Relaxed structures from a DFT study of HI adsorbed on Ru(0001) precovered with 7.9 Cl per nm²

They can include metastable forms and reference structures, such as a clean host or a free molecule. Learned potentials proposed many of the starting structures, and made any amorphous part.

A slab (Cl8HIRu64), relaxed in rev-vdW-DF2 with the first 32 atoms held:
74
Lattice="10.8425 0 0 -5.4212 9.3898 0 0 0 25" pbc="T T F"
Ru 0 1.565 6
Ru 2.711 1.565 6
Ru 5.421 1.565 6
Ru 8.132 1.565 6
Ru -1.355 3.912 6
Ru 1.355 3.912 6
Ru 4.066 3.912 6
Ru 6.777 3.912 6
Ru -2.711 6.26 6
Ru 0 6.26 6
Ru 2.711 6.26 6
Ru 5.421 6.26 6
Ru -4.066 8.607 6
Ru -1.355 8.607 6
Ru 1.355 8.607 6
Ru 4.066 8.607 6
Ru 1.355 0.783 8.138
Ru 4.066 0.783 8.138
Ru 6.777 0.783 8.138
Ru 9.487 0.783 8.138
Ru 0 3.13 8.138
Ru 2.711 3.13 8.138
Ru 5.421 3.13 8.138
Ru 8.132 3.13 8.138
Ru -1.355 5.477 8.138
Ru 1.355 5.477 8.138
Ru 4.066 5.477 8.138
Ru 6.777 5.477 8.138
Ru -2.711 7.825 8.138
Ru 0 7.825 8.138
Ru 2.711 7.825 8.138
Ru 5.421 7.825 8.138
Ru -0.007 1.565 10.268
Ru 2.73 1.572 10.281
Ru 5.421 1.553 10.268
Ru 8.132 1.561 10.272
Ru -1.356 3.901 10.267
Ru 1.356 3.907 10.271
Ru 4.059 3.913 10.269
Ru 6.795 3.92 10.282
Ru 2.71 6.248 10.266
Ru -2.718 6.26 10.268
Ru 0.018 6.267 10.281
Ru 5.421 6.255 10.272
Ru -4.067 8.595 10.266
Ru -1.356 8.604 10.272
Ru 1.348 8.608 10.269
Ru 4.085 8.614 10.281
Ru 1.33 0.764 12.288
Ru 6.782 0.786 12.311
Ru 0.007 3.135 12.31
Ru 5.394 3.11 12.291
Ru -1.382 5.459 12.29
Ru 4.072 5.481 12.31
Ru -2.705 7.829 12.309
Ru 2.685 7.806 12.29
Ru 4.082 0.765 12.352
Ru 9.483 0.795 12.364
Ru 2.7 3.146 12.361
Ru 8.147 3.114 12.353
Ru 1.371 5.465 12.351
Ru 6.771 5.493 12.367
Ru -0.006 7.839 12.364
Ru 5.437 7.809 12.352
Cl 0.245 0.127 14.328
Cl 7.882 1.404 14.339
Cl -2.465 4.839 14.332
Cl 1.585 7.162 14.32
Cl 4.34 2.496 14.355
Cl 1.095 3.709 14.352
Cl 5.144 6.077 14.353
Cl -1.646 8.435 14.351
H 5.38 1.081 16.332
I 5.926 0.123 17.533

A slab (Cl8HIRu64), relaxed in rev-vdW-DF2 with the first 32 atoms held:
74
Lattice="10.8425 0 0 -5.4212 9.3898 0 0 0 25" pbc="T T F"
Ru 0 1.565 6
Ru 2.711 1.565 6
Ru 5.421 1.565 6
Ru 8.132 1.565 6
Ru -1.355 3.912 6
Ru 1.355 3.912 6
Ru 4.066 3.912 6
Ru 6.777 3.912 6
Ru -2.711 6.26 6
Ru 0 6.26 6
Ru 2.711 6.26 6
Ru 5.421 6.26 6
Ru -4.066 8.607 6
Ru -1.355 8.607 6
Ru 1.355 8.607 6
Ru 4.066 8.607 6
Ru 1.355 0.783 8.138
Ru 4.066 0.783 8.138
Ru 6.777 0.783 8.138
Ru 9.487 0.783 8.138
Ru 0 3.13 8.138
Ru 2.711 3.13 8.138
Ru 5.421 3.13 8.138
Ru 8.132 3.13 8.138
Ru -1.355 5.477 8.138
Ru 1.355 5.477 8.138
Ru 4.066 5.477 8.138
Ru 6.777 5.477 8.138
Ru -2.711 7.825 8.138
Ru 0 7.825 8.138
Ru 2.711 7.825 8.138
Ru 5.421 7.825 8.138
Ru -0.007 1.565 10.268
Ru 2.731 1.573 10.282
Ru 5.421 1.552 10.266
Ru 8.132 1.56 10.271
Ru -1.355 3.9 10.266
Ru 1.356 3.907 10.272
Ru 4.059 3.912 10.268
Ru 6.796 3.919 10.28
Ru 2.71 6.247 10.266
Ru -2.717 6.26 10.268
Ru 0.019 6.267 10.282
Ru 5.422 6.255 10.271
Ru -4.066 8.595 10.267
Ru -1.355 8.603 10.272
Ru 1.348 8.608 10.268
Ru 4.086 8.615 10.28
Ru 1.329 0.763 12.289
Ru 6.784 0.786 12.31
Ru 0.006 3.133 12.31
Ru 5.396 3.111 12.288
Ru 8.148 3.111 12.348
Ru -1.382 5.458 12.29
Ru 4.073 5.482 12.31
Ru -2.705 7.828 12.31
Ru 2.685 7.806 12.287
Ru 4.082 0.765 12.354
Ru 9.482 0.796 12.364
Ru 2.705 3.144 12.368
Ru 1.372 5.463 12.351
Ru 6.769 5.493 12.361
Ru -0.003 7.838 12.365
Ru 5.437 7.809 12.351
Cl 0.241 0.13 14.329
Cl 4.316 2.486 14.331
Cl 1.094 3.724 14.347
Cl -2.462 4.831 14.339
Cl 1.604 7.178 14.325
Cl -1.628 8.443 14.346
Cl 7.856 1.392 14.351
Cl 5.151 6.076 14.352
I -0.696 5.825 17.303
H 0.046 6.24 18.692

A slab (Cl8HIRu64), relaxed in rev-vdW-DF2 with the first 32 atoms held:
74
Lattice="10.8425 0 0 -5.4212 9.3898 0 0 0 25" pbc="T T F"
Ru 0 1.565 6
Ru 2.711 1.565 6
Ru 5.421 1.565 6
Ru 8.132 1.565 6
Ru -1.355 3.912 6
Ru 1.355 3.912 6
Ru 4.066 3.912 6
Ru 6.777 3.912 6
Ru -2.711 6.26 6
Ru 0 6.26 6
Ru 2.711 6.26 6
Ru 5.421 6.26 6
Ru -4.066 8.607 6
Ru -1.355 8.607 6
Ru 1.355 8.607 6
Ru 4.066 8.607 6
Ru 1.355 0.783 8.138
Ru 4.066 0.783 8.138
Ru 6.777 0.783 8.138
Ru 9.487 0.783 8.138
Ru 0 3.13 8.138
Ru 2.711 3.13 8.138
Ru 5.421 3.13 8.138
Ru 8.132 3.13 8.138
Ru -1.355 5.477 8.138
Ru 1.355 5.477 8.138
Ru 4.066 5.477 8.138
Ru 6.777 5.477 8.138
Ru -2.711 7.825 8.138
Ru 0 7.825 8.138
Ru 2.711 7.825 8.138
Ru 5.421 7.825 8.138
Ru 0.005 1.565 10.278
Ru 2.723 1.567 10.284
Ru 5.416 1.557 10.272
Ru 8.143 1.558 10.278
Ru -1.35 3.908 10.26
Ru 1.369 3.908 10.278
Ru 4.068 3.907 10.269
Ru 6.777 3.912 10.277
Ru 2.71 6.249 10.263
Ru -2.712 6.259 10.273
Ru 0.003 6.266 10.261
Ru 5.427 6.253 10.279
Ru -4.066 8.608 10.258
Ru -1.352 8.608 10.269
Ru 1.355 8.612 10.263
Ru 4.069 8.609 10.278
Ru 1.364 0.778 12.316
Ru 6.775 0.798 12.309
Ru 0.002 3.143 12.319
Ru 2.711 3.145 12.342
Ru 5.425 3.112 12.314
Ru 8.134 3.129 12.342
Ru -1.356 5.467 12.301
Ru 1.322 5.506 12.329
Ru 4.057 5.484 12.315
Ru -2.717 7.827 12.308
Ru 0.01 7.799 12.309
Ru 2.719 7.815 12.298
Ru 5.427 7.825 12.347
Ru 4.082 0.752 12.361
Ru 9.499 0.784 12.371
Ru 6.782 5.478 12.369
Cl 6.664 2.298 14.227
Cl 3.936 6.94 14.246
Cl -3.954 8.674 14.227
Cl -1.185 3.999 14.253
Cl 0.64 6.813 14.392
Cl 9.454 0.76 14.682
Cl 6.775 5.47 14.68
Cl 4.287 0.411 14.854
I 2.513 3.421 14.995
H 3.607 1.596 15.161

A slab (Cl8HIRu64), relaxed in rev-vdW-DF2 with the first 32 atoms held:
74
Lattice="10.8425 0 0 -5.4212 9.3898 0 0 0 25" pbc="T T F"
Ru 0 1.565 6
Ru 2.711 1.565 6
Ru 5.421 1.565 6
Ru 8.132 1.565 6
Ru -1.355 3.912 6
Ru 1.355 3.912 6
Ru 4.066 3.912 6
Ru 6.777 3.912 6
Ru -2.711 6.26 6
Ru 0 6.26 6
Ru 2.711 6.26 6
Ru 5.421 6.26 6
Ru -4.066 8.607 6
Ru -1.355 8.607 6
Ru 1.355 8.607 6
Ru 4.066 8.607 6
Ru 1.355 0.783 8.138
Ru 4.066 0.783 8.138
Ru 6.777 0.783 8.138
Ru 9.487 0.783 8.138
Ru 0 3.13 8.138
Ru 2.711 3.13 8.138
Ru 5.421 3.13 8.138
Ru 8.132 3.13 8.138
Ru -1.355 5.477 8.138
Ru 1.355 5.477 8.138
Ru 4.066 5.477 8.138
Ru 6.777 5.477 8.138
Ru -2.711 7.825 8.138
Ru 0 7.825 8.138
Ru 2.711 7.825 8.138
Ru 5.421 7.825 8.138
Ru -0.007 1.566 10.269
Ru 2.729 1.572 10.281
Ru 5.421 1.552 10.267
Ru 8.132 1.56 10.271
Ru -1.356 3.9 10.267
Ru 1.355 3.908 10.272
Ru 4.059 3.913 10.268
Ru 6.795 3.919 10.281
Ru 2.71 6.247 10.266
Ru -2.718 6.261 10.269
Ru 0.019 6.267 10.281
Ru 5.421 6.256 10.271
Ru -4.066 8.595 10.267
Ru -1.355 8.602 10.272
Ru 1.348 8.608 10.268
Ru 4.085 8.615 10.281
Ru 1.33 0.764 12.29
Ru 6.784 0.786 12.311
Ru 0.009 3.135 12.312
Ru 5.395 3.111 12.29
Ru -1.381 5.459 12.29
Ru 4.073 5.481 12.31
Ru -2.703 7.829 12.311
Ru 2.685 7.806 12.287
Ru 4.081 0.767 12.351
Ru 9.481 0.797 12.366
Ru 2.706 3.144 12.361
Ru 8.147 3.115 12.351
Ru 1.373 5.462 12.351
Ru 6.77 5.491 12.365
Ru -0.006 7.838 12.366
Ru 5.438 7.809 12.352
Cl 0.245 0.128 14.329
Cl 4.297 2.481 14.326
Cl -2.49 4.813 14.317
Cl 1.608 7.168 14.325
Cl 7.855 1.369 14.357
Cl 1.052 3.713 14.375
Cl 5.137 6.078 14.356
Cl -1.623 8.418 14.352
I -0.188 5.534 17.342
H -0.615 6.204 18.764
